Relaxed structures from a DFT study of W on Au's site in Au (Fm-3m)

They can include metastable forms and reference structures, such as a clean host or a free molecule. Learned potentials proposed many of the starting structures, and made any amorphous part.

A periodic cell (Au215W, net moment 2.4 μB), relaxed in r2SCAN:
216
Lattice="0 12.3734 12.3734 12.3734 0 12.3734 12.3734 12.3734 0" pbc="T T T"
W 0 0 0
Au 2.03 2.03 0
Au 4.111 4.111 0
Au 6.187 6.187 0
Au 8.263 8.263 0
Au 10.344 10.344 0
Au 2.03 0 2.03
Au 0 2.03 2.03
Au 12.373 10.344 2.03
Au 10.344 12.373 2.03
Au 4.12 2.059 2.059
Au 2.059 4.12 2.059
Au 6.184 4.126 2.062
Au 4.126 6.184 2.062
Au 8.248 6.189 2.062
Au 6.189 8.248 2.062
Au 10.314 8.253 2.059
Au 8.253 10.314 2.059
Au 4.111 0 4.111
Au 2.059 2.059 4.12
Au 6.184 2.062 4.126
Au 0 4.111 4.111
Au 4.124 4.124 4.124
Au 8.249 4.125 4.125
Au 2.062 6.184 4.126
Au 6.187 6.187 4.125
Au 10.311 6.189 4.126
Au 4.125 8.249 4.125
Au 8.25 8.25 4.124
Au 12.373 8.263 4.111
Au 6.189 10.311 4.126
Au 10.314 10.314 4.12
Au 14.433 10.314 4.12
Au 8.263 12.373 4.111
Au 10.314 14.433 4.12
Au 12.373 12.373 4.169
Au 6.187 0 6.187
Au 4.126 2.062 6.184
Au 8.248 2.062 6.189
Au 2.062 4.126 6.184
Au 6.187 4.125 6.187
Au 10.311 4.126 6.189
Au 0 6.187 6.187
Au 4.125 6.187 6.187
Au 8.249 6.187 6.187
Au 12.373 6.187 6.187
Au 2.062 8.248 6.189
Au 6.187 8.249 6.187
Au 10.311 8.248 6.184
Au 4.126 10.311 6.189
Au 8.248 10.311 6.184
Au 12.373 10.303 6.192
Au 6.187 12.373 6.187
Au 10.303 12.373 6.192
Au 14.443 12.373 6.192
Au 12.373 14.443 6.192
Au 6.189 2.062 8.248
Au 4.125 4.125 8.249
Au 8.25 4.124 8.25
Au 2.062 6.189 8.248
Au 6.187 6.187 8.249
Au 10.311 6.184 8.248
Au 4.124 8.25 8.25
Au 8.249 8.249 8.249
Au 12.373 8.248 8.248
Au 16.498 8.249 8.249
Au 6.184 10.311 8.248
Au 10.31 10.31 8.25
Au 14.436 10.31 8.25
Au 8.248 12.373 8.248
Au 12.373 12.373 8.249
Au 16.499 12.373 8.248
Au 10.31 14.436 8.25
Au 14.436 14.436 8.25
Au 8.249 16.498 8.249
Au 12.373 16.499 8.248
Au 8.263 0 8.263
Au 10.314 2.059 8.253
Au 12.373 4.111 8.263
Au 0 8.263 8.263
Au 2.059 10.314 8.253
Au 4.111 12.373 8.263
Au 10.344 0 10.344
Au 12.373 2.03 10.344
Au 8.253 2.059 10.314
Au 6.189 4.126 10.311
Au 10.314 4.12 10.314
Au 14.433 4.12 10.314
Au 4.126 6.189 10.311
Au 8.248 6.184 10.311
Au 12.373 6.192 10.303
Au 6.184 8.248 10.311
Au 10.31 8.25 10.31
Au 14.436 8.25 10.31
Au 2.059 8.253 10.314
Au 0 10.344 10.344
Au 4.12 10.314 10.314
Au 8.25 10.31 10.31
Au 12.373 10.311 10.311
Au 16.497 10.31 10.31
Au 20.627 10.314 10.314
Au 2.03 12.373 10.344
Au 6.192 12.373 10.303
Au 10.311 12.373 10.311
Au 14.436 12.373 10.311
Au 18.554 12.373 10.303
Au 4.12 14.433 10.314
Au 8.25 14.436 10.31
Au 12.373 14.436 10.311
Au 16.497 14.436 10.31
Au 10.31 16.497 10.31
Au 14.436 16.497 10.31
Au 12.373 18.554 10.303
Au 10.314 20.627 10.314
Au 10.344 2.03 12.373
Au 8.263 4.111 12.373
Au 12.373 4.169 12.373
Au 6.187 6.187 12.373
Au 10.303 6.192 12.373
Au 14.443 6.192 12.373
Au 8.248 8.248 12.373
Au 12.373 8.249 12.373
Au 16.499 8.248 12.373
Au 4.111 8.263 12.373
Au 2.03 10.344 12.373
Au 6.192 10.303 12.373
Au 10.311 10.311 12.373
Au 14.436 10.311 12.373
Au 18.554 10.303 12.373
Au 4.169 12.373 12.373
Au 8.249 12.373 12.373
Au 12.373 12.373 12.373
Au 16.498 12.373 12.373
Au 20.577 12.373 12.373
Au 6.192 14.443 12.373
Au 10.311 14.436 12.373
Au 14.436 14.436 12.373
Au 18.554 14.443 12.373
Au 8.248 16.499 12.373
Au 12.373 16.498 12.373
Au 16.499 16.499 12.373
Au 10.303 18.554 12.373
Au 14.443 18.554 12.373
Au 12.373 20.577 12.373
Au 10.314 4.12 14.433
Au 12.373 6.192 14.443
Au 10.31 8.25 14.436
Au 14.436 8.25 14.436
Au 4.12 10.314 14.433
Au 8.25 10.31 14.436
Au 12.373 10.311 14.436
Au 16.497 10.31 14.436
Au 6.192 12.373 14.443
Au 10.311 12.373 14.436
Au 14.436 12.373 14.436
Au 18.554 12.373 14.443
Au 8.25 14.436 14.436
Au 12.373 14.436 14.436
Au 16.497 14.436 14.436
Au 20.627 14.433 14.433
Au 10.31 16.497 14.436
Au 14.436 16.497 14.436
Au 18.563 16.499 14.435
Au 12.373 18.554 14.443
Au 16.499 18.563 14.435
Au 20.621 18.558 14.435
Au 14.433 20.627 14.433
Au 18.558 20.621 14.435
Au 8.249 8.249 16.498
Au 12.373 8.248 16.499
Au 10.31 10.31 16.497
Au 14.436 10.31 16.497
Au 8.248 12.373 16.499
Au 12.373 12.373 16.498
Au 16.499 12.373 16.499
Au 10.31 14.436 16.497
Au 14.436 14.436 16.497
Au 18.563 14.435 16.499
Au 12.373 16.499 16.499
Au 16.498 16.498 16.498
Au 20.623 16.497 16.497
Au 14.435 18.563 16.499
Au 18.56 18.56 16.498
Au 22.685 18.558 16.499
Au 16.497 20.623 16.497
Au 18.558 22.685 16.499
Au 12.373 10.303 18.554
Au 10.303 12.373 18.554
Au 14.443 12.373 18.554
Au 12.373 14.443 18.554
Au 16.499 14.435 18.563
Au 20.621 14.435 18.558
Au 14.435 16.499 18.563
Au 18.56 16.498 18.56
Au 22.685 16.499 18.558
Au 16.498 18.56 18.56
Au 20.622 18.56 18.56
Au 14.435 20.621 18.558
Au 18.56 20.622 18.56
Au 22.685 20.621 18.563
Au 16.499 22.685 18.558
Au 20.621 22.685 18.563
Au 10.314 10.314 20.627
Au 12.373 12.373 20.577
Au 14.433 14.433 20.627
Au 18.558 14.435 20.621
Au 16.497 16.497 20.623
Au 14.435 18.558 20.621
Au 18.56 18.56 20.622
Au 22.685 18.563 20.621
Au 20.623 20.623 20.623
Au 18.563 22.685 20.621
Au 18.558 16.499 22.685
Au 16.499 18.558 22.685
Au 20.621 18.563 22.685
Au 18.563 20.621 22.685
